Relaxed structures: amorphous Bi55Nb21Te24 oxide

A learned potential made each cell by melting and quenching, and DFT then relaxed it at 0 K.

A cell of the glass, with its volume free (Bi19Nb7O64Te9), relaxed in r2SCAN+rVV10:
99
Lattice="11.6501 0 0 0 11.6501 0 0 0 11.6501" pbc="T T T"
O 2.901 3.37 0.104
O 1.561 6.582 0.174
O 11.15 10.792 0.479
O 1.871 9.674 0.568
Te 5.589 7.32 0.674
O 6.005 2.806 0.791
O 8.857 9.167 0.756
O 9.319 3.82 0.85
Bi 0.121 8.223 1.124
O 4.56 0.464 1.243
Bi 8.452 5.868 1.214
Bi 11.431 4.231 1.288
Nb 6.462 0.708 1.418
Te 2.563 1.795 1.456
O 5.837 5.402 1.484
O 8.773 0.037 1.624
O 0.709 2.321 1.79
Bi 3.81 10.154 2.018
O 4.336 7.584 2.092
Bi 2.84 6.018 2.157
O 6.346 10.591 2.217
O 10.315 6.496 2.301
O 6.961 7.771 2.331
O 2.024 0.021 2.36
Nb 6.157 3.74 2.559
O 1.498 7.585 2.718
Bi 11.555 0.013 2.754
O 4.24 3.654 2.808
Bi 8.126 9.546 2.83
O 6.954 1.956 2.89
O 11.332 9.474 2.914
O 7.813 4.714 3.023
O 10.885 4.192 3.418
Nb 10.099 5.842 4.167
O 3.369 5.769 4.302
O 4.092 10.04 4.331
Bi 6.435 6.785 4.368
Bi 9.16 2.499 4.495
O 8.585 7.072 4.478
O 5.848 4.155 4.579
Bi 0.808 8.787 4.643
O 0.739 11.164 4.708
Te 3.951 4.068 4.859
O 6.684 8.95 4.935
O 11.372 6.757 5.08
O 9.206 0.343 5.355
O 9.351 4.554 5.43
O 6.303 11.601 5.458
O 10.506 9.415 5.646
O 11.088 2.256 5.75
Te 5.288 9.98 5.742
O 7.785 2.38 6.2
Te 0.673 3.613 6.252
O 4.704 7.659 6.362
Bi 11.184 11.443 6.402
Bi 8.922 8.396 6.644
O 4.288 4.758 6.652
O 6.836 6.08 6.666
Nb 7.756 0.369 6.789
O 1.822 2.544 7.239
O 7.931 10.206 7.199
O 1.116 10 7.318
Bi 8.159 4.326 7.375
Te 5.195 6.39 7.628
Bi 5.065 2.353 7.674
O 11.348 4.292 7.689
O 6.457 0.808 8.1
O 9.25 0.802 8.225
Te 0.365 8.53 8.181
O 9.367 6.176 8.425
O 10.184 8.994 8.408
O 6.308 3.725 8.664
O 6.334 7.743 8.83
Te 10.633 1.626 9.186
O 0.762 6.275 9.241
O 3.291 7.907 9.246
O 9.466 3.558 9.273
O 2.995 4.806 9.531
Nb 10.852 5.169 9.518
Bi 4.708 9.522 9.542
O 0.058 0.019 9.58
O 4.215 2.248 9.609
Bi 2.075 2.707 9.776
O 2.913 10.746 9.753
Bi 8.188 7.21 9.905
O 0.711 8.977 9.993
Nb 2.457 6.495 10.188
O 0.128 3.861 10.55
O 7.439 5.338 10.672
Nb 1.376 10.758 10.739
Bi 4.918 4.069 10.813
O 9.825 1.475 10.897
Bi 8.091 2.97 10.861
O 10.195 6.087 11
O 7.129 0.588 11.383
O 4.143 6.341 11.364
O 1.941 0.924 11.489
O 4.844 9.137 11.634
Te 9.29 10.906 11.607

A cell of the glass, with its volume free (Bi20Nb8O66Te8), relaxed in r2SCAN+rVV10:
102
Lattice="11.8701 0 0 0 11.8701 0 0 0 11.8701" pbc="T T T"
Nb 11.12 1.453 0.129
O 3.773 10.182 0.249
O 5.126 1.693 0.31
Bi 8.933 4.043 0.33
O 1.161 1.052 0.569
Te 8.446 9.708 0.722
O 10.329 11.771 0.715
Nb 0.42 5.675 0.813
O 0.635 7.552 0.899
Bi 6.505 6.459 0.962
O 6.75 3.889 1.059
O 8.667 6.03 1.218
O 10.062 8.911 1.206
O 4.345 7.487 1.34
Bi 1.933 10.895 1.263
O 7.277 8.448 1.537
O 7.77 1.383 1.602
O 10.66 2.545 1.581
O 1.218 4.034 1.732
Te 6.159 2.284 1.787
Te 3.196 6.404 2.334
O 4.346 4.935 2.412
O 11.36 5.739 2.544
O 3.223 0.1 2.678
O 8.219 10.564 2.656
O 2.088 8.975 2.827
Bi 11.769 8.406 2.879
Bi 9.411 0.428 2.967
O 6.787 6.281 3.208
Bi 9.125 6.324 3.269
Bi 11.729 3.601 3.363
O 9.2 4.217 3.478
O 11.661 10.626 3.479
Te 3.008 1.734 3.592
Bi 6.855 9.375 3.936
O 1.192 1.696 4.011
O 3.793 7.092 3.999
Bi 5.487 5.355 4.572
O 1.127 7.426 4.622
Nb 2.881 8.928 4.604
O 4.417 9.909 4.589
O 8.531 8.437 4.81
O 8.609 1.606 4.869
O 1.031 4.649 5.108
O 9.682 11.222 5.068
O 3.832 1.315 5.228
O 6.919 11.132 5.249
O 1.731 10.14 5.399
Te 11.685 11.023 5.351
O 6.999 4.017 5.485
Bi 9.045 3.66 5.605
O 10.551 6.269 5.567
O 5.839 7.129 5.844
Te 0.511 6.222 5.962
O 11.265 9.32 6.088
Bi 5.015 11.416 6.325
Nb 8.492 0.347 6.41
O 3.258 8.177 6.498
Bi 9.363 8.489 6.718
O 6.68 0.705 7.21
O 8.589 2.146 7.367
Te 4.878 7.61 7.397
O 5.589 9.377 7.428
O 10.22 0.309 7.458
O 8.446 10.341 7.561
Bi 2.887 2.918 7.72
Bi 6.616 2.876 7.754
O 8.201 4.699 7.88
O 2.951 6.028 8.208
Bi 1.564 8.882 8.16
O 1.982 11.029 8.159
O 4.416 1.566 8.366
O 1.324 1.718 8.367
O 0.565 4.564 8.393
O 7.16 7.414 8.489
Bi 11.27 2.658 8.96
O 10.016 6.708 9.05
O 11.104 9.494 9.036
Nb 8.296 6.043 9.1
O 3.437 8.991 9.291
Bi 9.829 11.166 9.276
Bi 6.789 9.433 9.442
Nb 1.783 5.488 9.451
Nb 1.623 0.025 9.73
O 2.991 3.779 9.681
O 0.972 7.24 9.703
O 6.538 2.365 9.879
O 11.598 0.517 9.96
O 5.777 11.437 10.077
Nb 5.115 1.204 10.198
O 3.084 0.979 10.539
O 7.807 5.284 10.708
Bi 10.856 7.967 10.665
O 9.851 2.25 10.776
O 8.584 8.652 10.796
O 1.412 10.419 10.805
O 0.454 2.961 10.862
O 5.471 8.286 10.857
Te 3.615 8.544 11.18
O 1.994 5.361 11.496
O 10.904 5.436 11.531
Bi 2.38 2.966 11.768

A cell of the glass, with its volume free (Bi19Nb7O64Te9), relaxed in r2SCAN+rVV10:
99
Lattice="11.599 0 0 0 11.599 0 0 0 11.599" pbc="T T T"
O 2.844 3.781 0.06
Bi 3.034 6.27 0.3
Te 11.228 6.954 0.281
O 2.837 10.142 0.316
O 6.796 4.32 0.696
Bi 4.96 9.341 0.686
O 7.282 10.573 0.812
Bi 3.138 0.867 0.99
O 1.002 1.793 1.011
O 9.985 1.699 1.077
Nb 8.267 3.351 1.15
O 11.341 10.8 1.092
O 0.94 5.895 1.167
O 7.11 1.697 1.287
O 7.831 7.702 1.341
Bi 9.268 9.588 1.424
O 9.764 4.452 1.773
O 3.474 7.948 1.821
O 10.811 7.91 1.862
Bi 1.512 9.424 1.984
Te 11.389 0.794 2.128
O 4.754 11.103 2.184
Bi 1.922 3.832 2.27
O 3.591 5.287 2.424
O 3.439 2.358 2.639
O 1.889 11.535 2.568
Bi 5.511 3.621 3.045
Nb 7.327 7.419 3.066
O 5.766 8.597 3.106
O 7.814 3.331 3.178
O 6.085 5.908 3.213
Te 6.056 11.159 3.615
O 0.243 2.978 3.743
Bi 4.169 7.074 3.688
O 8.473 8.829 3.778
Bi 9.578 4.281 3.894
O 5.558 1.329 4.044
O 8.711 6.253 3.96
O 2.291 8.634 4.233
O 10.819 10.21 4.156
Bi 10.335 8.061 4.618
Bi 3.36 0.686 4.798
O 4.858 10.607 4.984
O 2.357 3.597 5.212
O 5.083 3.931 5.218
O 10.462 1.416 5.321
Te 0.588 2.669 5.572
O 6.509 7.347 5.58
Nb 10.101 11.204 5.614
O 8.277 11.305 5.711
Te 7.125 5.638 6.034
O 2.02 10.855 6.022
Te 2.31 9.009 6.081
O 11.34 4.217 6.159
O 0.52 8.475 6.321
O 9.568 9.042 6.365
Nb 3.784 3.734 6.536
O 3.753 1.655 6.677
O 8.791 6.236 6.75
Bi 7.317 9.366 6.844
O 3.503 5.513 6.989
O 10.943 11.106 7.333
O 6.286 5.491 7.737
O 1.989 3.543 8.002
O 6.712 11.469 8.015
Te 0.83 5.259 8.061
O 7.494 2.605 8.221
Te 8.271 0.923 8.293
Bi 10.937 8.914 8.279
Bi 0.896 0.619 8.532
O 4.551 3.302 8.475
Bi 4.586 6.885 8.548
O 6.373 8.247 8.624
Bi 9.191 5.291 8.68
O 10.857 6.628 8.667
O 1.883 8.104 8.661
O 8.64 9.332 8.675
Bi 4.596 0.807 8.779
O 3.377 10.47 8.829
O 11.155 4.109 8.875
O 10.864 1.354 9.62
O 0.798 10.466 9.723
Nb 3.047 3.686 9.763
O 1.811 5.3 9.777
O 2.738 1.777 9.891
Bi 6.434 3.941 9.875
Nb 2.396 9.342 9.907
O 8.148 6.654 10.035
O 4.506 5.234 10.098
O 8.175 0.569 10.185
Te 7.756 8.474 10.16
O 5.711 2.047 10.541
O 3.915 8.1 10.533
O 8.892 3.411 10.898
O 5.187 11.221 10.929
Bi 11.024 2.901 10.988
O 9.596 8.779 11.024
O 1.06 8.119 11.389
Nb 6.786 0.522 11.467

A cell of the glass, with its volume free (Bi20Nb8O66Te8), relaxed in r2SCAN+rVV10:
102
Lattice="11.7117 0 0 0 11.7117 0 0 0 11.7117" pbc="T T T"
O 1.444 0.27 0.017
Te 0.368 10.421 0.023
O 10.181 1.634 0.076
Bi 3.725 6.521 0.135
O 8.646 8.297 0.176
O 7.725 3.988 0.314
O 8.163 11.338 0.271
Te 10 7.024 0.417
Nb 3.322 0.609 0.757
O 5.423 7.709 0.788
O 3.555 10.221 0.788
O 2.89 2.429 1.009
Bi 0.429 2.962 1.127
Bi 5.73 10.024 1.154
O 1.02 9.601 1.588
O 5.088 0.66 1.705
Bi 5.015 3.664 1.688
O 9.029 6.066 1.736
O 0.871 4.906 1.872
Bi 9.072 0.17 2.041
O 10.191 3.55 2.062
Nb 8.37 3.883 2.07
O 7.687 2.124 2.276
O 3.832 5.285 2.355
Bi 6.828 7.196 2.471
O 2.545 0.006 2.645
O 6.679 5.059 2.589
O 2.846 7.607 2.646
Nb 2.772 9.427 2.565
O 9.68 9.787 2.696
O 7.183 11.111 2.792
O 0.257 1.683 2.888
O 4.713 9.611 2.986
Nb 6.146 0.879 3.545
O 11.275 7.439 3.514
O 5.4 2.666 3.74
Bi 11.581 5.305 3.662
Te 1.409 0.659 4.007
Nb 9.896 8.577 4.046
Nb 3.56 6.132 4.106
O 5.364 7.115 4.096
O 8.554 4.179 4.195
O 2.248 9.704 4.331
O 8.365 7.566 4.419
O 2.439 2.121 4.503
O 1.702 5.893 4.605
O 5.09 0.166 4.814
O 7.608 1.219 4.831
O 4.225 4.718 5.091
Bi 9.664 2.389 5.25
Bi 7.072 5.257 5.288
Bi 4.947 9.199 5.332
O 3.389 7.547 5.614
O 10.49 9.298 5.644
Bi 4.38 2.566 5.722
O 7.137 10.005 5.661
Bi 1.384 8.215 5.842
O 9.551 0.244 5.913
O 11.212 4.116 6.236
O 0.057 1.52 6.387
Nb 7.71 11.617 6.386
O 6.389 3.53 6.472
O 1.55 10.559 6.732
Te 1.042 3.068 6.759
O 8.483 5.905 6.894
O 5.957 8.039 7.084
Bi 8.151 8.226 7.086
O 8.912 2.887 7.184
O 6.688 1.05 7.422
O 4.247 10.309 7.359
Bi 10.866 10.917 7.355
O 11.469 6.606 7.627
O 2.92 1.137 7.719
O 3.691 3.741 7.688
O 8.61 10.566 7.828
Bi 9.981 4.879 8.023
O 1.872 8.201 8.09
Te 2.695 11.012 8.148
Nb 6.992 2.956 8.185
Te 4.115 5.639 8.36
O 0.906 3.083 8.64
O 5.877 4.964 8.681
O 10.754 8.965 8.772
Bi 5.407 8.953 9.037
Te 0.371 7.656 9.1
O 7.496 8.281 9.231
O 8.088 4.091 9.28
O 5.63 2.418 9.381
O 10.699 0.204 9.481
Bi 3.112 2.71 9.459
O 8.203 1.469 9.575
O 3.039 5.001 9.808
O 4.636 7.01 9.802
Te 10.032 1.892 9.956
O 6.54 10.749 10.111
Bi 8.636 9.988 10.192
O 1.261 9.386 10.506
Bi 7.092 5.566 10.565
O 9.674 5.997 10.61
O 4.162 0.64 10.827
Bi 6.509 1.03 10.972
O 5.157 4.983 11.633

A cell of the glass, with its volume free (Bi19Nb7O64Te9), relaxed in r2SCAN+rVV10:
99
Lattice="11.7834 0 0 0 11.7834 0 0 0 11.7834" pbc="T T T"
O 0.743 4.05 0.02
Te 7.473 6.99 0.116
O 10.152 10.541 0.116
Bi 2.25 2.047 0.298
Nb 2.309 7.768 0.409
O 9.163 7.67 0.59
O 3.339 4.023 0.924
O 3.836 6.778 0.911
Bi 4.401 10.865 0.94
O 6.713 2.044 1.144
O 4.238 1.643 1.332
O 6.477 8.133 1.292
O 0.808 6.636 1.36
O 8.872 0.652 1.529
Te 5.188 3.281 1.542
Bi 7.718 10.4 1.489
O 10.419 5.049 1.597
Bi 11.425 9.314 1.619
Te 0.495 4.831 1.722
Te 8.426 2.442 1.928
O 7.597 5.843 1.867
O 1.765 8.844 2.076
O 0.041 11.42 2.08
O 1.419 2.034 2.436
O 3.137 11.152 2.568
Bi 9.384 6.512 2.841
Bi 5.632 6.737 2.911
O 9.096 9.828 2.932
O 6.22 10.773 2.907
O 10.594 2.583 3.111
Nb 0.22 0.982 3.376
O 4.492 8.583 3.519
O 7.793 2.191 3.643
Bi 2.644 9.582 3.993
O 8.966 4.808 4.119
O 7.168 7.603 4.193
Bi 3.57 1.091 4.286
O 10.345 0.234 4.363
O 1.455 0.113 4.53
O 6.215 4.947 4.548
O 3.568 4.104 4.575
O 11.603 4.906 4.564
Te 10.3 3.566 4.744
Bi 5.891 9.735 4.823
Te 9.538 10.397 4.841
O 4.12 11.028 5.102
O 0.32 2.383 5.19
O 7.869 11.236 5.217
O 5.493 2.134 5.336
Bi 7.553 1.614 5.74
Nb 5.072 4.07 5.662
O 9.874 7.215 5.764
Bi 1.665 4.172 5.871
Bi 7.657 6.506 6.009
O 1.237 6.614 6.239
O 2.821 1.821 6.324
O 4.055 8.636 6.408
O 5.244 6.093 6.56
O 10.213 10.834 6.683
Bi 0.815 0.93 6.853
Nb 11.29 6.675 6.861
O 6.717 3.747 7.07
O 7.225 8.396 7.057
O 3.842 4.003 7.346
O 10.992 4.904 7.433
Te 3.995 7.184 7.512
O 10.589 1.39 7.861
O 1.215 3.006 7.882
O 7.913 0.671 7.971
Nb 3.288 2.343 8.297
Bi 9.549 3.274 8.315
O 11.322 7.65 8.433
Nb 9.705 11.46 8.36
O 2.356 0.687 8.659
O 5.041 1.838 8.721
O 8.014 5.524 8.713
Nb 6.803 9.011 8.788
Te 6.551 4.394 8.855
O 5.243 7.685 8.873
O 8.617 9.919 8.871
O 5.903 10.589 8.857
O 11.198 10.567 9.187
O 7.557 2.974 9.617
Bi 0.691 4.475 9.562
Bi 6.674 0.816 9.681
O 2.798 3.321 9.954
O 10.689 3.461 10.007
Bi 10.44 8.773 10.125
Bi 1.913 10.745 10.057
O 9.359 0.665 10.218
O 7.315 8.458 10.543
O 2.048 6.69 10.679
O 0.567 0.386 10.986
Bi 3.887 5.263 11.025
O 3.243 0.152 11.247
O 0.519 8.959 11.429
O 3.258 9.313 11.583
Te 10.565 0.61 11.682
O 5.698 4.104 11.691

A cell of the glass, with its volume free (Bi20Nb8O66Te8), relaxed in r2SCAN+rVV10:
102
Lattice="11.8186 0 0 0 11.8186 0 0 0 11.8186" pbc="T T T"
O 9.538 6.503 0.434
O 2.121 11.751 0.354
Bi 8.241 0.331 0.52
O 6.322 10.606 0.621
O 8.926 3.93 0.667
Nb 6.408 8.821 0.684
O 11.611 4.524 0.762
Bi 3.264 9.771 1.112
Bi 4.44 1.144 1.192
O 2.169 6.215 1.325
O 11.649 10.243 1.291
O 10.204 1.154 1.412
Bi 0.228 2.21 1.41
Bi 9.804 8.63 1.544
Bi 6.87 4.087 1.707
Te 10.04 4.984 1.744
O 4.971 8.313 2.041
O 5.017 2.97 2.147
O 11.453 7.097 2.136
O 7.626 8.526 2.062
O 1.926 8.734 2.378
O 7.658 2.248 2.685
O 8.573 11.284 2.701
O 10.679 3.363 2.863
O 5.444 5.716 2.938
Nb 1.312 6.954 2.921
Bi 3.398 4.449 3.113
O 2.903 11.047 3.225
Bi 0.779 10.484 3.419
O 0.237 0.881 3.491
Bi 9.611 1.459 3.491
O 2.451 2.41 3.645
O 5.768 11.009 3.557
O 1.009 5.178 3.714
Nb 5.157 7.358 3.772
O 10.151 8.883 3.83
O 3.191 6.604 3.961
Te 7.508 10.541 4.145
Bi 6.066 1.94 4.341
O 6.635 8.132 4.599
O 0.844 7.915 4.692
O 6.888 3.914 4.902
O 4.006 8.718 4.853
Nb 1.327 1.789 4.957
O 4.213 3.911 5.024
O 7.692 0.463 5.065
Bi 11.191 4.818 5.125
Bi 4.03 10.796 5.068
O 11.617 2.727 5.509
Nb 10.461 8.719 5.637
O 5.272 6.357 5.721
O 11.439 10.503 5.666
O 1.729 0.126 5.757
Bi 2.526 7.461 5.986
Te 5.568 4.5 6.199
O 10.289 6.901 6.212
O 8.899 9.343 6.36
O 6.295 10.344 6.428
O 5.636 2.177 6.495
O 2.276 2.664 6.552
O 0.953 5.37 6.568
O 2.379 9.679 6.622
Bi 6.752 8.284 6.899
Te 0.802 10.528 7.196
O 0.03 8.684 7.341
O 10.15 4.569 7.428
Bi 7.773 11.465 7.606
Te 1.644 3.887 7.871
Bi 4.407 1.335 7.972
O 3.287 4.792 8.015
O 4.848 8.521 8.098
Bi 11.063 6.564 8.198
O 6.347 0.73 8.839
Te 9.825 3.405 8.896
O 7.958 3.684 8.924
O 7.5 9.715 8.854
O 10.072 10.462 8.895
O 5.198 2.957 9.127
O 9.235 7.421 9.133
O 2.576 2.598 9.271
O 2.241 11.704 9.352
Te 4.064 7.76 9.606
O 5.144 6.25 9.789
Nb 9.1 9.327 9.852
O 10.219 4.868 10.013
O 1.758 5.272 10.113
Nb 6.802 2.374 10.171
Bi 3.833 4.341 10.242
O 8.477 1.556 10.373
Nb 1.975 1.165 10.608
Bi 8.219 5.973 10.603
O 0.245 1.711 10.929
O 10.962 8.657 10.893
O 7.541 8.071 11.153
O 4.73 8.634 11.156
O 6.513 3.926 11.325
Te 0.291 10.156 11.261
O 1.769 8.982 11.399
O 9.046 10.308 11.528
O 6.058 1.364 11.625
Bi 0.685 6.313 11.56
O 3.272 2.277 11.704
